Relaxed crystal structures

Bi2NiHfO6 (R-3m), relaxed in r2SCAN+U+rVV10:
{"group": "R-3m", "cell": {"a": 5.716, "c": 14.557}, "sites": [["Bi", "6c", 0, 0, 0.2923], ["Ni", "3a", 0, 0, 0], ["Hf", "3b", 0, 0, 0.5], ["O", "18h", 0.1559, 0.8441, 0.5954]]}

Bi2NiHfO6 (R3), relaxed in r2SCAN+U+rVV10:
{"group": "R3", "cell": {"a": 5.685, "c": 14.111}, "sites": [["Bi", "3a", 0, 0, 0], ["Bi", "3a", 0, 0, 0.5031], ["Ni", "3a", 0, 0, 0.2186], ["Hf", "3a", 0, 0, 0.7224], ["O", "9b", 0.4274, 0.0269, 0.9528], ["O", "9b", 0.9792, 0.5669, 0.4542]]}

Bi2NiHfO6 (P21/c), relaxed in r2SCAN+U+rVV10:
{"group": "P2_1/n", "cell": {"a": 5.496, "b": 5.817, "c": 7.93, "beta": 90.6}, "sites": [["Bi", "4e", 0.9894, 0.0453, 0.2488], ["Ni", "2b", 0.5, 0, 0], ["Hf", "2c", 0, 0.5, 0], ["O", "4e", 0.1123, 0.4669, 0.2508], ["O", "4e", 0.686, 0.3112, 0.0513], ["O", "4e", 0.6812, 0.3055, 0.4476]]}

Bi2NiHfO6 (R3), relaxed in r2SCAN+U+rVV10:
{"group": "R3", "cell": {"a": 5.299, "c": 18.77}, "sites": [["Bi", "3a", 0, 0, 0.381], ["Bi", "3a", 0, 0, 0.609], ["Ni", "3a", 0, 0, 0.1608], ["Hf", "3a", 0, 0, 0.8294], ["O", "9b", 0.3313, 0.013, 0.2231], ["O", "9b", 0.6689, 0.9875, 0.7673]]}

Bi2NiHfO6 (P21/c), relaxed in r2SCAN+U+rVV10:
{"group": "P2_1/c", "cell": {"a": 15.298, "b": 5.881, "c": 5.868, "beta": 91.57}, "sites": [["Bi", "4e", 0.083, 0.0017, 0.2306], ["Bi", "4e", 0.2218, 0.509, 0.1764], ["Ni", "4e", 0.4972, 0.7476, 0.9995], ["Hf", "4e", 0.3541, 0.008, 0.2251], ["O", "4e", 0.0907, 0.137, 0.59], ["O", "4e", 0.1481, 0.7192, 0.4499], ["O", "4e", 0.2215, 0.0868, 0.2693], ["O", "4e", 0.3504, 0.7492, 0.9844], ["O", "4e", 0.3672, 0.2457, 0.4892], ["O", "4e", 0.4897, 0.5039, 0.7484]]}

Bi2NiHfO6 (P21/c), relaxed in r2SCAN+U+rVV10:
{"group": "P2_1/c", "cell": {"a": 39.915, "b": 5.357, "c": 5.295, "beta": 90.42}, "sites": [["O", "4e", 0.0011, 0.1307, 0.2603], ["Ni", "4e", 0.0315, 0.1201, 0.5872], ["Ni", "4e", 0.0308, 0.6153, 0.5703], ["O", "4e", 0.0696, 0.1526, 0.9657], ["O", "4e", 0.0565, 0.6327, 0.8927], ["Hf", "4e", 0.0982, 0.0419, 0.302], ["O", "4e", 0.1186, 0.751, 0.547], ["O", "4e", 0.1322, 0.2292, 0.5647], ["Hf", "4e", 0.1531, 0.9524, 0.819], ["O", "4e", 0.1764, 0.6577, 0.6603], ["O", "4e", 0.2013, 0.3605, 0.321], ["Bi", "4e", 0.2263, 0.0381, 0.1885], ["O", "4e", 0.264, 0.2538, 0.9751], ["Bi", "4e", 0.3032, 0.4557, 0.182], ["O", "4e", 0.3245, 0.3784, 0.8114], ["O", "4e", 0.3612, 0.6223, 0.1719], ["Bi", "4e", 0.3826, 0.5444, 0.8015], ["O", "4e", 0.4215, 0.75, 1.0076], ["Bi", "4e", 0.4603, 0.9557, 0.8056], ["O", "4e", 0.4817, 0.6225, 0.6783]]}

Bi2NiHfO6 (P-1), relaxed in r2SCAN+U+rVV10:
{"group": "P-1", "cell": {"a": 39.3, "b": 5.737, "c": 5.175, "alpha": 90.32, "beta": 86.53, "gamma": 86.62}, "sites": [["O", "2i", 0.0008, 0.1258, 0.2519], ["O", "2i", 0.0008, 0.3738, 0.7522], ["Ni", "2i", 0.0316, 0.1059, 0.5766], ["Ni", "2i", 0.0317, 0.3686, 0.0759], ["Ni", "2i", 0.031, 0.6139, 0.5585], ["Ni", "2i", 0.0309, 0.8597, 0.058], ["O", "2i", 0.0644, 0.1173, 0.8989], ["O", "2i", 0.0645, 0.3301, 0.3998], ["O", "2i", 0.0596, 0.6029, 0.874], ["O", "2i", 0.0594, 0.847, 0.3746], ["Hf", "2i", 0.0955, 0.0274, 0.2028], ["Hf", "2i", 0.0962, 0.3935, 0.7019], ["O", "2i", 0.1309, 0.5864, 0.5132], ["O", "2i", 0.1291, 0.7931, 0.0181], ["O", "2i", 0.1234, 0.0955, 0.5144], ["O", "2i", 0.1243, 0.2973, 0.0143], ["Hf", "2i", 0.1575, 0.8745, 0.685], ["Hf", "2i", 0.1586, 0.4967, 0.1712], ["O", "2i", 0.1862, 0.77, 0.3521], ["O", "2i", 0.1877, 0.5998, 0.8528], ["O", "2i", 0.1974, 0.276, 0.2992], ["O", "2i", 0.1918, 0.0842, 0.8064], ["Bi", "2i", 0.2246, 0.9129, 0.1226], ["Bi", "2i", 0.2256, 0.3611, 0.6191], ["O", "2i", 0.2608, 0.0955, 0.3574], ["O", "2i", 0.2584, 0.6059, 0.3664], ["Bi", "2i", 0.3002, 0.8948, 0.5555], ["Bi", "2i", 0.299, 0.4004, 0.1475], ["O", "2i", 0.3214, 0.232, 0.4627], ["O", "2i", 0.3224, 0.7286, 0.2218], ["O", "2i", 0.3578, 0.8995, 0.7012], ["O", "2i", 0.358, 0.4009, 0.9381], ["Bi", "2i", 0.3799, 0.2317, 0.6029], ["Bi", "2i", 0.3804, 0.7313, 0.0129], ["O", "2i", 0.42, 0.0262, 0.7869], ["O", "2i", 0.42, 0.5264, 0.787], ["Bi", "2i", 0.4598, 0.2002, 0.9739], ["Bi", "2i", 0.4598, 0.6989, 0.5625], ["O", "2i", 0.4823, 0.3508, 0.6414], ["O", "2i", 0.4822, 0.8512, 0.8748]]}

Bi2NiHfO6 (P21/c), relaxed in r2SCAN+U+rVV10:
{"group": "P2_1/n", "cell": {"a": 13.981, "b": 5.75, "c": 7.921, "beta": 55.83}, "sites": [["Bi", "4e", 0.1253, 0.1828, 0.3509], ["Bi", "4e", 0.1276, 0.1972, 0.876], ["Ni", "4e", 0.1254, 0.7623, 0.623], ["Hf", "4e", 0.1193, 0.7248, 0.1327], ["O", "4e", 0.0043, 0.0163, 0.6799], ["O", "4e", 0.0104, 0.4669, 0.2678], ["O", "4e", 0.0837, 0.8229, 0.9192], ["O", "4e", 0.1705, 0.7949, 0.3272], ["O", "4e", 0.2225, 0.0619, 0.9985], ["O", "4e", 0.2359, 0.0453, 0.5674]]}

Bi2NiHfO6 (P21/m), relaxed in r2SCAN+U+rVV10:
{"group": "P2_1/m", "cell": {"a": 5.856, "b": 7.968, "c": 5.479, "beta": 90.1}, "sites": [["Bi", "2e", 0.0332, 0.25, 0.9843], ["Bi", "2e", 0.5817, 0.25, 0.5003], ["Ni", "2c", 0, 0, 0.5], ["Hf", "2b", 0.5, 0, 0], ["O", "2e", 0.467, 0.25, 0.1014], ["O", "2e", 0.9564, 0.25, 0.3782], ["O", "4f", 0.3129, 0.0381, 0.6859], ["O", "4f", 0.8016, 0.0592, 0.8143]]}

Bi2NiHfO6 (P21/c), relaxed in r2SCAN+U+rVV10:
{"group": "P2_1/c", "cell": {"a": 8.015, "b": 5.454, "c": 5.821, "beta": 88.83}, "sites": [["Bi", "4e", 0.2168, 0.9967, 0.0604], ["Ni", "2c", 0, 0.5, 0], ["Hf", "2d", 0.5, 0.5, 0], ["O", "4e", 0.2492, 0.1087, 0.4693], ["O", "4e", 0.0339, 0.6742, 0.3152], ["O", "4e", 0.4444, 0.6957, 0.2993]]}

La2NiHfO6 (P21/c), relaxed in r2SCAN+U+rVV10:
{"group": "P2_1/c", "cell": {"a": 8.117, "b": 5.582, "c": 5.722, "beta": 89.06}, "sites": [["La", "4e", 0.22, 0.989, 0.0485], ["Ni", "2c", 0, 0.5, 0], ["Hf", "2d", 0.5, 0.5, 0], ["O", "4e", 0.2546, 0.0888, 0.4771], ["O", "4e", 0.0398, 0.7036, 0.2954], ["O", "4e", 0.4458, 0.7019, 0.2973]]}

Bi2NiHfO6 (P21/m), relaxed in r2SCAN+U+rVV10:
{"group": "P2_1/m", "cell": {"a": 8.075, "b": 7.9, "c": 7.954, "beta": 92.61}, "sites": [["Bi", "2e", 0.2394, 0.25, 0.2144], ["Bi", "2e", 0.8031, 0.25, 0.7292], ["Bi", "2e", 0.2555, 0.25, 0.7334], ["Bi", "2e", 0.7993, 0.25, 0.236], ["Ni", "2a", 0, 0, 0], ["Ni", "2c", 0, 0, 0.5], ["Hf", "2b", 0.5, 0, 0], ["Hf", "2d", 0.5, 0, 0.5], ["O", "2e", 0.5493, 0.25, 0.0686], ["O", "2e", 0.0279, 0.25, 0.5721], ["O", "2e", 0.4212, 0.25, 0.4605], ["O", "2e", 0.9509, 0.25, 0.9623], ["O", "4f", 0.2497, 0.0518, 0.9441], ["O", "4f", 0.7437, 0.0527, 0.4374], ["O", "4f", 0.5554, 0.0502, 0.7525], ["O", "4f", 0.0585, 0.0484, 0.2553]]}

Bi2NiHfO6 (Pc), relaxed in r2SCAN+U+rVV10:
{"group": "Pc", "cell": {"a": 8.143, "b": 5.675, "c": 5.722, "beta": 90.32}, "sites": [["Bi", "2a", 0.217, 0.7324, 0.055], ["Bi", "2a", 0.77, 0.74, 0.0715], ["Ni", "2a", 0.0238, 0.2442, -0.0031], ["Hf", "2a", 0.5148, 0.2464, 0.0026], ["O", "2a", 0.2757, 0.829, 0.4622], ["O", "2a", 0.7783, 0.6734, 0.4506], ["O", "2a", 0.0738, 0.4702, 0.2683], ["O", "2a", 1.0016, 0.0687, 0.6709], ["O", "2a", 0.5038, 0.5292, 0.2109], ["O", "2a", 0.5884, 0.9961, 0.7438]]}

Bi2NiHfO6 (Pc), relaxed in r2SCAN+U+rVV10:
{"group": "Pc", "cell": {"a": 8.075, "b": 11.478, "c": 5.649, "beta": 90.6}, "sites": [["Ni", "2a", 0.25, 0.8728, 0.245], ["Ni", "2a", 0.2562, 0.3733, 0.2541], ["Hf", "2a", 0.7485, 0.8725, 0.2351], ["Hf", "2a", 0.7466, 0.3772, 0.2378], ["Bi", "2a", 0.0006, 0.875, 0.6841], ["Bi", "2a", 0.0345, 0.3899, 0.7896], ["Bi", "2a", 0.4541, 0.8827, 0.6944], ["Bi", "2a", 0.4669, 0.3666, 0.7626], ["O", "2a", 0.0024, 0.9167, 0.2944], ["O", "2a", 0.0085, 0.4183, 0.2076], ["O", "2a", 0.5033, 0.829, 0.2977], ["O", "2a", 0.5021, 0.3423, 0.1695], ["O", "2a", 0.2426, 0.7115, 0.0764], ["O", "2a", 0.2215, 0.7818, 0.5699], ["O", "2a", 0.3086, 0.0099, 0.485], ["O", "2a", 0.2691, 0.5344, 0.4292], ["O", "2a", 0.7816, 0.7488, -0.0088], ["O", "2a", 0.8266, 0.7548, 0.5027], ["O", "2a", 0.7098, 0.9846, 0.5362], ["O", "2a", 0.7294, 0.5189, 0.4381]]}

Bi2NiHfO6 (P21/c), relaxed in HSE06+D3:
{"group": "P2_1/c", "cell": {"a": 7.962, "b": 5.416, "c": 5.801, "beta": 88.82}, "sites": [["Bi", "4e", 0.2163, 0.996, 0.0622], ["Ni", "2c", 0, 0.5, 0], ["Hf", "2d", 0.5, 0.5, 0], ["O", "4e", 0.2489, 0.1114, 0.4682], ["O", "4e", 0.0339, 0.6725, 0.3161], ["O", "4e", 0.4433, 0.6947, 0.2998]]}

Bi2NiHfO6 (Pc), relaxed in HSE06+D3:
{"group": "Pc", "cell": {"a": 8.109, "b": 5.645, "c": 5.691, "beta": 90.3}, "sites": [["Bi", "2a", 0.217, 0.7321, 0.055], ["Bi", "2a", 0.7707, 0.7398, 0.0695], ["Ni", "2a", 0.0249, 0.2441, 0.9949], ["Hf", "2a", 0.517, 0.2464, -0.0009], ["O", "2a", 0.2775, 0.8282, 0.458], ["O", "2a", 0.7798, 0.6722, 0.4471], ["O", "2a", 0.0757, 0.4703, 0.2654], ["O", "2a", 0.0028, 0.0691, 0.6678], ["O", "2a", 0.5071, 0.5348, 0.2021], ["O", "2a", 0.5919, 0.9931, 0.7437]]}
